Relaxed structures from a DFT study of Y on Ru's site at the prismatic ⟨a⟩ edge dislocation in Ru (P63/mmc)

They can include metastable forms and reference structures, such as a clean host or a free molecule. Learned potentials proposed many of the starting structures, and made any amorphous part.

The defect in the dipole's cell (Ru647Y), relaxed in PBEsol with the first 418 atoms held:
648
Lattice="36.5623 0 0 1.2785 27.9945 0 0 0 8.4954" pbc="T T T"
Ru 24.765 1.202 0.001
Ru 27.54 1.221 0.001
Ru 21.99 1.262 0.001
Ru 30.333 1.317 0.001
Ru 19.19 1.385 0.001
Ru 33.139 1.44 0.001
Ru 16.396 1.511 0.001
Ru 13.59 1.647 0.001
Ru 35.95 1.571 0.001
Ru 2.203 1.706 0.001
Ru 5.069 1.844 0.001
Ru 10.767 1.772 0.001
Ru 7.897 1.909 0.001
Ru 26.142 3.534 0.001
Ru 20.654 3.629 0.001
Ru 23.401 3.554 0.001
Ru 28.887 3.576 0.001
Ru 17.89 3.741 0.001
Ru 31.65 3.666 0.001
Ru 34.426 3.784 0.001
Ru 0.657 3.914 0.001
Ru 15.121 3.865 0.001
Ru 12.313 3.998 0.001
Ru 3.474 4.056 0.001
Ru 9.509 4.143 0.001
Ru 6.395 4.243 0.001
Ru 22.066 5.915 0.001
Ru 24.777 5.869 0.001
Ru 27.488 5.876 0.001
Ru 30.207 5.932 0.001
Ru 19.352 6 0.001
Ru 32.933 6.026 0.001
Ru 16.627 6.112 0.001
Ru 35.669 6.143 0.001
Ru 13.882 6.231 0.001
Ru 1.887 6.271 0.001
Ru 4.671 6.44 0
Ru 8.126 6.424 0.002
Ru 11.076 6.373 0.001
Ru 20.774 8.295 0.001
Ru 18.115 8.397 0.001
Ru 15.479 8.521 0.001
Ru 36.764 8.554 0.001
Ru 2.775 8.739 0.001
Ru 12.884 8.674 0.001
Ru 5.314 8.927 0
Ru 10.343 8.872 0.001
Ru 7.816 8.973 0
Ru 16.89 10.828 0.001
Ru 1.378 11.002 0.001
Ru 14.286 10.968 0.001
Ru 11.699 11.111 0
Ru 3.963 11.15 0
Ru 9.12 11.232 0
Ru 6.54 11.268 0
Ru 15.657 13.281 0.001
Ru 2.6 13.446 0.001
Ru 13.059 13.422 0.001
Ru 10.453 13.534 0
Ru 5.211 13.555 0
Ru 7.834 13.588 0
Ru 14.404 15.726 0.001
Ru 3.868 15.844 0.001
Ru 11.784 15.834 0.001
Ru 6.508 15.903 0
Ru 9.151 15.898 0
Ru 15.769 18.034 0.001
Ru 2.503 18.141 0.001
Ru 13.133 18.141 0.001
Ru 5.159 18.216 0.001
Ru 7.822 18.243 0
Ru 10.483 18.217 0.001
Ru 17.189 20.329 0.001
Ru 1.092 20.422 0.001
Ru 14.523 20.439 0.001
Ru 3.776 20.514 0.001
Ru 11.845 20.524 0.001
Ru 6.469 20.566 0.001
Ru 9.158 20.57 0.001
Ru 15.982 22.708 0.001
Ru 2.343 22.786 0.001
Ru 13.249 22.813 0.001
Ru 5.077 22.868 0.001
Ru 7.804 22.904 0.001
Ru 10.526 22.884 0.001
Ru 20.261 24.809 0.001
Ru 17.467 24.945 0.001
Ru 34.643 24.894 0.001
Ru 37.432 25.022 0.001
Ru 3.651 25.136 0.001
Ru 14.694 25.067 0.001
Ru 6.417 25.216 0.001
Ru 9.171 25.229 0.001
Ru 11.925 25.176 0.001
Ru 21.782 27.03 0.001
Ru 30.282 26.962 0.001
Ru 33.114 27.098 0.001
Ru 18.981 27.157 0.001
Ru 35.924 27.229 0.001
Ru 16.175 27.292 0.001
Ru 2.173 27.36 0.001
Ru 13.38 27.418 0.001
Ru 4.981 27.483 0.001
Ru 10.567 27.534 0.001
Ru 7.786 27.562 0.001
Ru 26.152 0.435 2.125
Ru 23.372 0.461 2.125
Ru 28.958 0.516 2.125
Ru 20.559 0.578 2.125
Ru 31.766 0.639 2.125
Ru 17.763 0.703 2.125
Ru 14.957 0.839 2.125
Ru 34.579 0.771 2.125
Ru 0.827 0.902 2.125
Ru 3.659 1.037 2.125
Ru 12.157 0.965 2.125
Ru 6.496 1.134 2.125
Ru 9.307 1.102 2.125
Ru 22.014 2.82 2.125
Ru 24.768 2.768 2.125
Ru 27.522 2.782 2.125
Ru 19.245 2.928 2.125
Ru 30.288 2.863 2.125
Ru 16.472 3.05 2.125
Ru 33.07 2.978 2.125
Ru 35.86 3.106 2.125
Ru 2.108 3.243 2.125
Ru 13.678 3.187 2.125
Ru 10.872 3.315 2.124
Ru 4.968 3.399 2.125
Ru 7.934 3.515 2.124
Ru 23.413 5.112 2.125
Ru 26.134 5.093 2.125
Ru 28.861 5.13 2.125
Ru 20.689 5.183 2.125
Ru 31.595 5.213 2.125
Ru 17.957 5.288 2.125
Ru 34.339 5.323 2.125
Ru 0.541 5.446 2.125
Ru 15.217 5.404 2.125
Ru 12.43 5.527 2.125
Ru 3.346 5.568 2.125
Ru 6.318 5.638 2.125
Ru 9.603 5.611 2.124
Ru 19.414 7.556 2.125
Ru 16.748 7.666 2.125
Ru 35.508 7.695 2.125
Ru 1.57 7.84 2.125
Ru 14.112 7.795 2.125
Ru 4.108 8.04 2.125
Ru 6.596 8.019 2.122
Ru 11.534 7.96 2.124
Ru 9.025 8.075 2.125
Ru 18.169 9.961 2.125
Ru 15.552 10.085 2.125
Ru 36.681 10.11 2.125
Ru 12.957 10.219 2.124
Ru 2.706 10.267 2.124
Ru 5.28 10.43 2.124
Ru 10.38 10.374 2.124
Ru 7.823 10.495 2.124
Ru 16.926 12.399 2.125
Ru 14.328 12.541 2.125
Ru 1.331 12.571 2.125
Ru 3.927 12.704 2.124
Ru 11.735 12.678 2.124
Ru 6.529 12.803 2.124
Ru 9.135 12.777 2.124
Ru 15.679 14.852 2.125
Ru 2.579 14.997 2.124
Ru 13.073 14.981 2.124
Ru 5.198 15.096 2.124
Ru 7.83 15.126 2.124
Ru 10.457 15.081 2.124
Ru 14.427 17.294 2.125
Ru 3.847 17.399 2.124
Ru 11.796 17.395 2.124
Ru 6.497 17.454 2.124
Ru 9.149 17.451 2.124
Ru 15.822 19.598 2.125
Ru 2.46 19.695 2.125
Ru 13.163 19.7 2.124
Ru 5.136 19.769 2.124
Ru 7.815 19.795 2.124
Ru 10.493 19.772 2.124
Ru 17.312 21.883 2.125
Ru 1.005 21.973 2.125
Ru 14.585 21.995 2.125
Ru 3.73 22.066 2.125
Ru 6.45 22.121 2.124
Ru 9.16 22.127 2.124
Ru 11.872 22.081 2.124
Ru 18.818 24.131 2.125
Ru 36.076 24.216 2.125
Ru 2.289 24.333 2.125
Ru 16.049 24.255 2.125
Ru 5.052 24.422 2.124
Ru 10.537 24.442 2.125
Ru 13.284 24.367 2.125
Ru 7.796 24.463 2.124
Ru 20.35 26.348 2.125
Ru 34.553 26.429 2.125
Ru 17.544 26.485 2.125
Ru 14.748 26.611 2.125
Ru 37.363 26.559 2.125
Ru 3.606 26.682 2.125
Ru 11.949 26.733 2.125
Ru 6.4 26.777 2.125
Ru 9.174 26.795 2.124
Ru 24.765 1.202 4.249
Ru 27.54 1.221 4.249
Ru 21.99 1.262 4.249
Ru 30.333 1.317 4.249
Ru 19.19 1.385 4.249
Ru 33.139 1.44 4.249
Ru 16.396 1.511 4.249
Ru 13.59 1.647 4.249
Ru 35.95 1.571 4.249
Ru 2.203 1.706 4.249
Ru 5.069 1.844 4.248
Ru 10.767 1.772 4.249
Ru 7.897 1.909 4.248
Ru 26.142 3.534 4.249
Ru 20.654 3.629 4.249
Ru 23.401 3.554 4.249
Ru 28.887 3.576 4.249
Ru 17.89 3.741 4.249
Ru 31.65 3.666 4.249
Ru 34.426 3.784 4.249
Ru 0.657 3.914 4.249
Ru 15.121 3.864 4.249
Ru 12.313 3.998 4.249
Ru 3.474 4.056 4.248
Ru 9.509 4.143 4.249
Ru 6.395 4.243 4.249
Ru 22.066 5.915 4.249
Ru 24.777 5.869 4.249
Ru 27.488 5.876 4.249
Ru 30.207 5.932 4.249
Ru 19.352 6 4.249
Ru 32.933 6.026 4.249
Ru 16.627 6.112 4.249
Ru 35.669 6.143 4.249
Ru 13.882 6.231 4.248
Ru 1.887 6.271 4.248
Ru 4.671 6.439 4.248
Ru 8.126 6.424 4.25
Ru 11.076 6.373 4.249
Ru 20.774 8.295 4.249
Ru 18.115 8.397 4.249
Ru 15.479 8.521 4.249
Ru 36.764 8.554 4.249
Ru 2.775 8.739 4.248
Ru 12.884 8.674 4.248
Ru 5.314 8.927 4.248
Ru 10.343 8.872 4.249
Ru 7.816 8.973 4.247
Ru 16.89 10.828 4.249
Ru 1.378 11.002 4.248
Ru 14.286 10.968 4.249
Ru 11.699 11.111 4.248
Ru 3.963 11.15 4.248
Ru 9.12 11.232 4.248
Ru 6.54 11.268 4.248
Ru 15.657 13.281 4.249
Ru 2.6 13.446 4.248
Ru 13.059 13.422 4.248
Ru 10.453 13.534 4.248
Ru 5.211 13.555 4.248
Ru 7.834 13.588 4.248
Ru 14.404 15.726 4.248
Ru 3.868 15.844 4.248
Ru 11.784 15.834 4.248
Ru 6.508 15.903 4.248
Ru 9.151 15.898 4.248
Ru 15.769 18.034 4.249
Ru 2.503 18.141 4.248
Ru 13.133 18.141 4.248
Ru 5.159 18.216 4.248
Ru 7.822 18.243 4.248
Ru 10.483 18.217 4.248
Ru 17.189 20.329 4.249
Ru 1.092 20.422 4.249
Ru 14.523 20.439 4.248
Ru 3.776 20.514 4.248
Ru 11.845 20.524 4.248
Ru 6.469 20.566 4.248
Ru 9.158 20.57 4.248
Ru 15.982 22.708 4.249
Ru 2.343 22.786 4.249
Ru 13.249 22.813 4.248
Ru 5.077 22.868 4.248
Ru 7.804 22.904 4.248
Ru 10.526 22.884 4.248
Ru 20.261 24.809 4.249
Ru 17.467 24.945 4.249
Ru 34.643 24.894 4.249
Ru 37.432 25.022 4.249
Ru 3.651 25.136 4.249
Ru 14.694 25.067 4.249
Ru 6.417 25.216 4.248
Ru 9.171 25.229 4.248
Ru 11.925 25.176 4.248
Ru 21.782 27.03 4.249
Ru 30.282 26.962 4.249
Ru 33.114 27.098 4.249
Ru 18.981 27.157 4.249
Ru 35.924 27.229 4.249
Ru 16.175 27.292 4.249
Ru 2.173 27.36 4.249
Ru 13.38 27.418 4.249
Ru 4.981 27.483 4.249
Ru 10.567 27.534 4.248
Ru 7.786 27.562 4.248
Ru 26.152 0.435 6.373
Ru 23.372 0.461 6.373
Ru 28.958 0.516 6.373
Ru 20.559 0.578 6.373
Ru 31.766 0.639 6.373
Ru 17.763 0.703 6.373
Ru 14.957 0.839 6.372
Ru 34.579 0.771 6.373
Ru 0.827 0.902 6.372
Ru 3.659 1.037 6.372
Ru 12.157 0.965 6.373
Ru 6.496 1.134 6.372
Ru 9.307 1.102 6.372
Ru 22.014 2.82 6.373
Ru 24.768 2.768 6.373
Ru 27.522 2.782 6.373
Ru 19.245 2.928 6.373
Ru 30.288 2.863 6.373
Ru 16.472 3.05 6.373
Ru 33.07 2.978 6.373
Ru 35.86 3.106 6.372
Ru 2.108 3.243 6.372
Ru 13.678 3.187 6.373
Ru 10.872 3.315 6.372
Ru 4.968 3.399 6.372
Ru 7.934 3.515 6.372
Ru 23.413 5.112 6.373
Ru 26.134 5.093 6.373
Ru 28.861 5.13 6.373
Ru 20.689 5.183 6.373
Ru 31.595 5.213 6.373
Ru 17.957 5.288 6.373
Ru 34.339 5.323 6.372
Ru 0.541 5.446 6.372
Ru 15.217 5.404 6.373
Ru 12.43 5.527 6.373
Ru 3.346 5.568 6.373
Ru 6.318 5.638 6.373
Ru 9.602 5.611 6.372
Ru 19.414 7.556 6.373
Ru 16.748 7.666 6.373
Ru 35.508 7.695 6.373
Ru 1.57 7.84 6.373
Ru 14.112 7.795 6.372
Ru 4.108 8.04 6.372
Ru 6.596 8.019 6.37
Ru 11.534 7.96 6.372
Ru 9.025 8.075 6.372
Ru 18.169 9.961 6.373
Ru 15.552 10.085 6.372
Ru 36.681 10.11 6.372
Ru 12.957 10.219 6.372
Ru 2.706 10.267 6.372
Ru 5.28 10.43 6.371
Ru 10.38 10.374 6.372
Ru 7.823 10.495 6.371
Ru 16.926 12.399 6.372
Ru 14.328 12.541 6.372
Ru 1.331 12.571 6.372
Ru 3.927 12.704 6.372
Ru 11.735 12.678 6.372
Ru 6.529 12.803 6.371
Ru 9.135 12.777 6.371
Ru 15.679 14.852 6.372
Ru 2.579 14.997 6.372
Ru 13.073 14.981 6.372
Ru 5.198 15.096 6.371
Ru 7.83 15.126 6.372
Ru 10.457 15.081 6.371
Ru 14.427 17.294 6.372
Ru 3.847 17.399 6.372
Ru 11.796 17.395 6.372
Ru 6.497 17.454 6.372
Ru 9.149 17.451 6.372
Ru 15.822 19.598 6.372
Ru 2.46 19.695 6.372
Ru 13.163 19.7 6.372
Ru 5.136 19.769 6.372
Ru 7.815 19.795 6.372
Ru 10.493 19.772 6.372
Ru 17.312 21.883 6.372
Ru 1.005 21.973 6.372
Ru 14.585 21.995 6.372
Ru 3.73 22.066 6.372
Ru 6.45 22.121 6.372
Ru 9.16 22.127 6.372
Ru 11.872 22.081 6.372
Ru 18.818 24.131 6.372
Ru 36.076 24.216 6.373
Ru 2.289 24.333 6.372
Ru 16.049 24.255 6.372
Ru 5.052 24.422 6.372
Ru 10.537 24.442 6.372
Ru 13.284 24.367 6.372
Ru 7.796 24.463 6.372
Ru 20.35 26.348 6.372
Ru 34.553 26.429 6.373
Ru 17.544 26.485 6.372
Ru 14.748 26.611 6.372
Ru 37.363 26.559 6.372
Ru 3.606 26.682 6.372
Ru 11.949 26.733 6.372
Ru 6.4 26.777 6.372
Ru 9.174 26.795 6.372
Ru 23.442 8.22 0.002
Ru 26.122 8.194 0
Ru 28.803 8.222 0
Ru 31.48 8.301 0.002
Ru 34.138 8.416 0.001
Ru 24.783 10.529 0.001
Ru 27.44 10.532 0.001
Ru 22.141 10.598 0.001
Ru 30.093 10.585 0.001
Ru 19.508 10.7 0.001
Ru 32.725 10.705 0.001
Ru 35.343 10.842 0.001
Ru 23.476 12.912 0.001
Ru 20.862 13.012 0.002
Ru 31.357 13.005 0.001
Ru 18.256 13.142 0.001
Ru 33.964 13.142 0.002
Ru 36.562 13.297 0.001
Ru 24.812 15.226 0.007
Ru 22.197 15.314 0
Ru 29.991 15.308 0.008
Ru 32.603 15.43 0
Ru 19.606 15.45 0.001
Ru 17.009 15.595 0.001
Ru 35.199 15.591 0.001
Ru 1.246 15.732 0.001
Ru 20.967 17.776 0
Ru 18.38 17.908 0.002
Ru 33.824 17.895 0
Ru 36.432 18.024 0.002
Ru 22.384 20.029 0
Ru 24.889 19.956 0.005
Ru 29.834 19.986 0.003
Ru 19.816 20.2 0.001
Ru 32.373 20.167 0.001
Ru 34.996 20.306 0.001
Ru 27.671 22.349 0.008
Ru 24.337 22.409 0
Ru 21.509 22.469 0
Ru 30.609 22.45 -0.001
Ru 18.721 22.592 0.001
Ru 33.408 22.557 0
Ru 36.166 22.678 0.001
Ru 26.029 24.472 0.002
Ru 28.979 24.612 0.001
Ru 23.056 24.686 0
Ru 31.842 24.763 0.002
Ru 24.635 26.89 0.001
Ru 27.443 26.865 0.001
Ru 24.779 7.424 2.125
Ru 27.47 7.427 2.125
Ru 22.089 7.467 2.125
Ru 30.162 7.482 2.125
Ru 32.849 7.573 2.125
Ru 26.111 9.738 2.125
Ru 23.45 9.774 2.125
Ru 28.782 9.766 2.125
Ru 20.803 9.852 2.125
Ru 31.436 9.855 2.125
Ru 34.069 9.973 2.125
Ru 24.785 12.079 2.126
Ru 27.43 12.08 2.125
Ru 30.067 12.138 2.125
Ru 22.147 12.155 2.125
Ru 19.532 12.267 2.125
Ru 32.693 12.265 2.125
Ru 35.298 12.41 2.125
Ru 26.059 14.324 2.126
Ru 28.762 14.357 2.126
Ru 23.479 14.463 2.125
Ru 20.869 14.568 2.125
Ru 31.335 14.563 2.125
Ru 18.277 14.712 2.125
Ru 33.94 14.702 2.125
Ru 36.534 14.86 2.125
Y 27.405 16.678 2.126
Ru 24.758 16.765 2.125
Ru 22.228 16.884 2.125
Ru 30.034 16.873 2.126
Ru 19.646 17.024 2.125
Ru 32.563 17.006 2.125
Ru 17.041 17.165 2.125
Ru 35.156 17.158 2.125
Ru 1.215 17.294 2.125
Ru 23.576 19.113 2.125
Ru 26.107 19.119 2.127
Ru 28.601 19.165 2.125
Ru 21.04 19.32 2.125
Ru 31.168 19.264 2.125
Ru 18.453 19.472 2.125
Ru 33.739 19.452 2.125
Ru 36.364 19.582 2.125
Ru 22.868 21.62 2.125
Ru 25.841 21.642 2.122
Ru 29.313 21.586 2.126
Ru 32.066 21.741 2.125
Ru 20.056 21.765 2.125
Ru 34.839 21.857 2.125
Ru 27.583 23.762 2.125
Ru 24.417 23.868 2.124
Ru 21.627 23.994 2.125
Ru 30.471 23.961 2.125
Ru 33.291 24.087 2.125
Ru 26.049 26.085 2.125
Ru 23.169 26.227 2.125
Ru 28.872 26.163 2.125
Ru 31.745 26.301 2.125
Ru 23.442 8.22 4.249
Ru 31.48 8.301 4.249
Ru 34.138 8.416 4.248
Ru 24.783 10.529 4.25
Ru 27.44 10.532 4.25
Ru 22.141 10.598 4.25
Ru 30.093 10.585 4.25
Ru 19.508 10.7 4.249
Ru 32.725 10.705 4.25
Ru 35.343 10.842 4.249
Ru 23.476 12.911 4.25
Ru 20.862 13.012 4.248
Ru 31.357 13.005 4.25
Ru 18.256 13.142 4.249
Ru 33.964 13.142 4.248
Ru 36.562 13.297 4.249
Ru 24.812 15.226 4.245
Ru 29.991 15.309 4.242
Ru 19.606 15.45 4.25
Ru 17.009 15.595 4.248
Ru 35.199 15.591 4.249
Ru 1.246 15.731 4.248
Ru 18.381 17.908 4.248
Ru 36.432 18.024 4.248
Ru 24.889 19.956 4.246
Ru 29.834 19.986 4.247
Ru 19.817 20.2 4.25
Ru 32.373 20.167 4.249
Ru 34.996 20.306 4.249
Ru 27.67 22.348 4.241
Ru 21.509 22.469 4.25
Ru 18.721 22.592 4.249
Ru 36.165 22.678 4.249
Ru 26.029 24.472 4.249
Ru 28.979 24.612 4.249
Ru 31.842 24.763 4.248
Ru 24.635 26.89 4.249
Ru 27.443 26.865 4.249
Ru 26.122 8.194 4.251
Ru 28.803 8.222 4.25
Ru 26.101 12.849 4.258
Ru 28.741 12.882 4.259
Ru 27.4 15.141 4.332
Ru 22.197 15.314 4.251
Ru 32.603 15.43 4.25
Ru 26.086 17.542 4.316
Ru 23.539 17.621 4.252
Ru 28.673 17.624 4.319
Ru 31.241 17.743 4.254
Ru 20.967 17.776 4.25
Ru 33.824 17.894 4.25
Ru 22.384 20.029 4.251
Ru 27.328 19.971 4.276
Ru 24.338 22.409 4.25
Ru 30.609 22.451 4.25
Ru 33.408 22.557 4.25
Ru 23.056 24.686 4.25
Ru 24.777 7.423 6.373
Ru 27.47 7.427 6.373
Ru 22.09 7.469 6.373
Ru 30.164 7.481 6.373
Ru 32.848 7.574 6.373
Ru 26.114 9.747 6.373
Ru 23.449 9.772 6.373
Ru 28.78 9.775 6.373
Ru 20.802 9.852 6.373
Ru 31.437 9.853 6.373
Ru 34.07 9.973 6.373
Ru 24.776 12.084 6.373
Ru 27.429 12.08 6.373
Ru 30.076 12.143 6.373
Ru 22.148 12.158 6.373
Ru 19.531 12.266 6.373
Ru 32.693 12.268 6.373
Ru 35.299 12.408 6.372
Ru 26.072 14.389 6.373
Ru 28.751 14.428 6.374
Ru 23.478 14.457 6.373
Ru 20.872 14.568 6.373
Ru 31.336 14.556 6.373
Ru 18.276 14.711 6.373
Ru 33.937 14.703 6.373
Ru 36.535 14.859 6.373
Ru 24.792 16.749 6.373
Ru 27.391 16.743 6.373
Ru 29.988 16.845 6.373
Ru 22.223 16.879 6.373
Ru 19.642 17.024 6.373
Ru 32.567 16.998 6.373
Ru 17.043 17.165 6.373
Ru 35.159 17.158 6.373
Ru 1.214 17.294 6.372
Ru 23.578 19.119 6.373
Ru 26.101 19.057 6.374
Ru 28.624 19.113 6.374
Ru 21.041 19.316 6.373
Ru 31.168 19.266 6.373
Ru 33.738 19.448 6.373
Ru 18.452 19.471 6.373
Ru 36.365 19.581 6.373
Ru 22.869 21.62 6.372
Ru 25.825 21.602 6.371
Ru 29.293 21.577 6.373
Ru 32.06 21.735 6.373
Ru 20.055 21.765 6.373
Ru 34.838 21.857 6.373
Ru 27.575 23.751 6.372
Ru 24.425 23.863 6.372
Ru 21.624 23.996 6.372
Ru 30.473 23.959 6.373
Ru 33.289 24.088 6.373
Ru 26.049 26.083 6.373
Ru 23.169 26.227 6.372
Ru 28.87 26.16 6.373
Ru 31.743 26.298 6.373
Ru 27.4 15.141 8.415
Ru 26.086 17.542 8.432
Ru 28.672 17.624 8.427
Ru 26.101 12.849 8.488
Ru 28.742 12.882 8.488
Ru 23.539 17.621 8.494
Ru 31.241 17.743 8.492
Ru 27.327 19.971 8.473
